Relaxed structures: Ibam Ba2ZnAs2(010) on Pm-3m Ca3SnO(110)

2 cells of Ba2ZnAs2(010) on 3 of Ca3SnO(110), with [001] along [1-10]; the film is strained by +4.8% and +3.9% in the plane and −2.2% along its normal. The learned potential PET-MAD placed the film on the substrate, for up to three pairs of terminations. DFT then relaxed up to 6 Å on each side of the interface, with the rest of the substrate held and the rest of the film rigid, and the same atoms of each slab alone.

The interface (32 As, 32 Ba, 63 Ca, 21 O, 21 Sn and 16 Zn atoms), relaxed in r2SCAN+rVV10:
185
Lattice="0 6.8006 0 -14.4263 0 0 0 0 64" pbc="T T F"
Ca -12.029 5.445 7.766
Ca -7.22 5.445 7.766
Ca -2.411 5.445 7.766
Ca -9.621 3.309 9.075
Ca -4.812 3.309 9.075
Ca -0.003 3.309 9.075
O -12.028 3.603 9.119
O -7.22 3.603 9.119
O -2.411 3.603 9.119
Sn -9.621 6.731 9.171
Sn -4.813 6.731 9.171
Sn -0.004 6.731 9.171
Ca -12.023 1.62 10.607
Ca -7.214 1.62 10.607
Ca -2.405 1.62 10.607
Ca -12.023 5.021 10.95
Ca -7.214 5.021 10.95
Ca -2.405 5.021 10.95
Ca -9.619 0.031 12.512
Ca -4.81 0.031 12.512
Ca -0.001 0.031 12.512
Sn -9.62 3.364 12.53
Sn -4.811 3.364 12.53
Sn -0.003 3.364 12.53
O -12.025 6.799 12.543
O -7.216 6.799 12.543
O -2.408 6.799 12.543
Ca -12.022 1.7 14.201
Ca -7.213 1.7 14.201
Ca -2.404 1.7 14.201
Ca -12.022 5.101 14.201
Ca -7.213 5.101 14.201
Ca -2.404 5.101 14.201
Sn -9.618 0 15.901
Sn -4.809 0 15.901
Sn 0 0 15.901
O -12.022 3.4 15.901
Ca -9.618 3.4 15.901
O -7.213 3.4 15.901
Ca -4.809 3.4 15.901
O -2.404 3.4 15.901
Ca 0 3.4 15.901
Ca -12.022 1.7 17.601
Ca -7.213 1.7 17.601
Ca -2.404 1.7 17.601
Ca -12.022 5.101 17.601
Ca -7.213 5.101 17.601
Ca -2.404 5.101 17.601
O -12.022 0 19.302
Ca -9.618 0 19.302
O -7.213 0 19.302
Ca -4.809 0 19.302
O -2.404 0 19.302
Ca 0 0 19.302
Sn -9.618 3.4 19.302
Sn -4.809 3.4 19.302
Sn 0 3.4 19.302
Ca -12.022 1.7 21.002
Ca -7.213 1.7 21.002
Ca -2.404 1.7 21.002
Ca -12.022 5.101 21.002
Ca -7.213 5.101 21.002
Ca -2.404 5.101 21.002
Sn -9.618 0 22.702
Sn -4.809 0 22.702
Sn 0 0 22.702
O -12.022 3.4 22.702
Ca -9.618 3.4 22.702
O -7.213 3.4 22.702
Ca -4.809 3.4 22.702
O -2.404 3.4 22.702
Ca 0 3.4 22.702
Ca -12.022 1.7 24.402
Ca -7.213 1.7 24.402
Ca -2.404 1.7 24.402
Ca -12.022 5.101 24.402
Ca -7.213 5.101 24.402
Ca -2.404 5.101 24.402
O -2.393 0.003 26.049
Ca -9.617 0.053 26.08
Sn -14.401 3.415 26.065
Sn -9.626 3.351 26.104
Sn -4.835 3.409 26.054
Ca -14.392 6.793 26.115
O -12.005 6.794 26.112
O -7.245 6.781 26.093
Ca -4.853 6.794 26.099
Ca -2.412 1.769 27.583
Ca -11.889 5.027 27.719
Ca -7.345 4.987 27.681
Ca -2.414 5.209 27.912
Ca -11.986 1.645 28.02
Ca -7.27 1.634 28.037
O -2.411 3.294 29.309
Ca -4.78 3.442 29.283
Ca -0.032 3.455 29.269
Sn -4.755 0.059 29.376
Sn -0.053 0.05 29.521
O -12.096 3.546 29.483
O -7.127 3.527 29.553
Sn -9.606 6.695 29.578
Ca -9.701 3.176 29.982
Ca -2.472 1.584 30.736
Ca -7.009 5.425 30.763
Ca -12.147 5.312 30.933
Ba -6.539 2.115 32.598
Ba -2.613 5.362 32.661
Ba -13.254 1.992 32.81
As -10.035 2.829 33.089
Ba -9.458 6.154 33.24
As -3.208 2.173 33.413
As -6.022 5.463 33.467
As -13.146 5.668 33.651
Zn -4.598 0.379 34.71
Zn -11.553 4.062 34.758
Zn -4.637 3.78 34.855
Zn -11.979 0.239 35.414
As -6 2.051 36.14
As -3.164 5.489 36.132
As -13.024 2.293 36.18
As -10.173 5.687 36.343
Ba -2.404 1.975 36.535
Ba -9.478 2.274 36.501
Ba -14.284 5.203 36.635
Ba -6.719 5.584 36.663
Ba -13.168 2.11 39.553
Ba -5.955 2.11 39.553
Ba -10.35 5.507 39.552
Ba -3.137 5.507 39.552
As -9.562 2.086 39.942
As -2.349 2.086 39.942
As -13.963 5.527 39.941
As -6.749 5.527 39.941
Zn -8.151 0.407 41.366
Zn -0.938 0.407 41.366
Zn -8.154 3.807 41.352
Zn -0.941 3.807 41.352
As -13.957 2.126 42.774
As -6.744 2.126 42.774
As -9.561 5.488 42.775
As -2.348 5.488 42.775
Ba -10.351 2.108 43.165
Ba -3.138 2.108 43.165
Ba -13.168 5.508 43.166
Ba -5.955 5.508 43.166
Ba -13.957 2.106 46.123
Ba -6.744 2.106 46.123
Ba -9.562 5.51 46.125
Ba -2.349 5.51 46.125
As -10.356 2.127 46.513
As -3.143 2.127 46.513
As -13.168 5.486 46.514
As -5.955 5.486 46.514
Zn -11.761 0.407 47.923
Zn -4.548 0.407 47.923
Zn -11.758 3.807 47.937
Zn -4.545 3.807 47.937
As -13.167 2.088 49.347
As -5.954 2.088 49.347
As -10.351 5.527 49.346
As -3.138 5.527 49.346
Ba -9.561 2.107 49.738
Ba -2.348 2.107 49.738
Ba -13.958 5.508 49.737
Ba -6.745 5.508 49.737
Ba -13.118 2.112 52.674
Ba -5.905 2.112 52.674
Ba -10.401 5.514 52.671
Ba -3.188 5.514 52.671
As -9.597 2.108 53.079
As -2.384 2.108 53.079
As -13.925 5.507 53.079
As -6.712 5.507 53.079
Zn -8.153 0.411 54.391
Zn -0.94 0.411 54.391
Zn -8.157 3.81 54.391
Zn -0.944 3.81 54.391
As -13.989 2.107 55.849
As -6.776 2.107 55.849
As -9.535 5.511 55.847
As -2.322 5.511 55.847
Ba -10.139 2.111 56.286
Ba -2.926 2.111 56.286
Ba -13.384 5.507 56.288
Ba -6.171 5.507 56.288

The strained slab of Ibam Ba2ZnAs2(010) alone (32 As, 32 Ba and 16 Zn atoms), relaxed in r2SCAN+rVV10:
80
Lattice="0 6.8006 0 -14.4263 0 0 0 0 38.4" pbc="T T F"
Ba -13.822 2.089 7.559
Ba -6.61 2.09 7.559
Ba -9.811 5.49 7.559
Ba -2.598 5.489 7.559
As -10.412 2.088 7.967
As -3.199 2.089 7.966
As -13.221 5.49 7.966
As -6.008 5.49 7.966
Zn -11.817 0.389 9.413
Zn -4.604 0.389 9.412
Zn -11.816 3.789 9.412
Zn -4.604 3.79 9.412
As -13.262 2.09 10.762
As -6.049 2.091 10.762
As -10.371 5.488 10.762
As -3.159 5.488 10.761
Ba -9.58 2.089 11.145
Ba -2.367 2.089 11.145
Ba -14.055 5.489 11.144
Ba -6.841 5.49 11.144
Ba -13.227 2.091 14.108
Ba -6.014 2.091 14.108
Ba -10.409 5.488 14.106
Ba -3.195 5.488 14.106
As -9.62 2.067 14.497
As -2.407 2.067 14.497
As -14.021 5.508 14.496
As -6.808 5.508 14.496
Zn -8.21 0.388 15.92
Zn -0.997 0.388 15.92
Zn -8.213 3.788 15.906
Zn -1 3.788 15.906
As -14.016 2.107 17.329
As -6.803 2.107 17.329
As -9.619 5.469 17.33
As -2.406 5.469 17.33
Ba -10.41 2.089 17.72
Ba -3.197 2.089 17.72
Ba -13.226 5.489 17.721
Ba -6.013 5.489 17.721
Ba -14.015 2.087 20.678
Ba -6.802 2.087 20.678
Ba -9.62 5.491 20.679
Ba -2.407 5.491 20.679
As -10.415 2.108 21.067
As -3.201 2.108 21.067
As -13.227 5.467 21.069
As -6.014 5.467 21.069
Zn -11.819 0.388 22.478
Zn -4.606 0.388 22.478
Zn -11.816 3.788 22.492
Zn -4.603 3.788 22.492
As -13.226 2.069 23.901
As -6.013 2.069 23.901
As -10.409 5.508 23.901
As -3.196 5.508 23.901
Ba -9.62 2.088 24.293
Ba -2.407 2.088 24.293
Ba -14.016 5.489 24.291
Ba -6.803 5.489 24.291
Ba -13.177 2.093 27.229
Ba -5.963 2.093 27.229
Ba -10.459 5.495 27.226
Ba -3.246 5.495 27.226
As -9.656 2.089 27.633
As -2.443 2.089 27.633
As -13.983 5.488 27.634
As -6.77 5.488 27.634
Zn -8.211 0.392 28.945
Zn -0.998 0.392 28.945
Zn -8.215 3.791 28.945
Zn -1.002 3.791 28.945
As -14.047 2.088 30.403
As -6.834 2.088 30.403
As -9.594 5.492 30.401
As -2.38 5.492 30.401
Ba -10.198 2.092 30.841
Ba -2.985 2.092 30.841
Ba -13.442 5.488 30.843
Ba -6.229 5.488 30.843
